Relaxed crystal structures

Mg(ClO2)2 (Ccce), relaxed in r2SCAN+rVV10:
{"group": "Ccce", "origin": 2, "cell": {"a": 5.129, "b": 12.018, "c": 5.702}, "sites": [["Mg", "4a", 0, 0.25, 0.25], ["Cl", "8f", 0, 0.5812, 0.25], ["O", "16i", 0.1874, 0.1567, 0.6013]]}

TaO2(ClO2) (P21), relaxed in PBE:
{"group": "P2_1", "cell": {"a": 3.872, "b": 7.505, "c": 7.298, "beta": 108.52}, "sites": [["Ta", "2a", 0.0108, -0.008, -0.031], ["O", "2a", 0.4761, -0.0147, -0.0636], ["O", "2a", -0.0335, 0.2446, -0.0652], ["O", "2a", 0.1886, 0.0387, 0.2725], ["O", "2a", 0.1612, 0.386, 0.3201], ["Cl", "2a", 0.4183, 0.2144, 0.3629]]}

VO2(ClO2) (P21), relaxed in r2SCAN+rVV10:
{"group": "P2_1", "cell": {"a": 4.055, "b": 6.82, "c": 6.096, "beta": 108.3}, "sites": [["V", "2a", 0.0955, -0.003, -0.0211], ["O", "2a", 0.4854, -0.0118, -0.0275], ["O", "2a", -0.0181, 0.2397, -0.0694], ["O", "2a", 0.1895, 0.0358, 0.318], ["O", "2a", 0.1362, 0.4089, 0.3428], ["Cl", "2a", 0.3951, 0.2312, 0.4134]]}

ZrO(ClO2)2 (P4bm), relaxed in r2SCAN+rVV10:
{"group": "P4bm", "cell": {"a": 8.392, "c": 3.974}, "sites": [["Zr", "2a", 0, 0, 0], ["O", "2a", 0, 0, 0.5031], ["O", "8d", 0.0364, 0.2545, -0.0043], ["Cl", "4c", 0.3551, 0.8551, 0.2386]]}

LaO(ClO2) (Pcca), relaxed in r2SCAN+rVV10:
{"group": "Pcca", "cell": {"a": 5.842, "b": 9.092, "c": 5.837}, "sites": [["La", "4c", 0, 0.8662, 0.25], ["O", "4d", 0.25, 0, 0.0082], ["Cl", "4c", 0, 0.4067, 0.25], ["O", "8f", 0.1576, 0.3054, 0.4007]]}

TaO2(ClO2) (P21), relaxed in r2SCAN+rVV10:
{"group": "P2_1", "cell": {"a": 3.849, "b": 3.9, "c": 10.293, "beta": 98.46}, "sites": [["Ta", "2a", 0.0924, 0, 0.1289], ["O", "2a", 0.0292, 0.4821, 0.0765], ["O", "2a", 0.5553, -0.0488, 0.111], ["O", "2a", 0.3768, 0.2718, 0.3089], ["O", "2a", -0.0311, -0.1795, 0.3154], ["Cl", "2a", 0.2221, 0.0526, 0.4147]]}
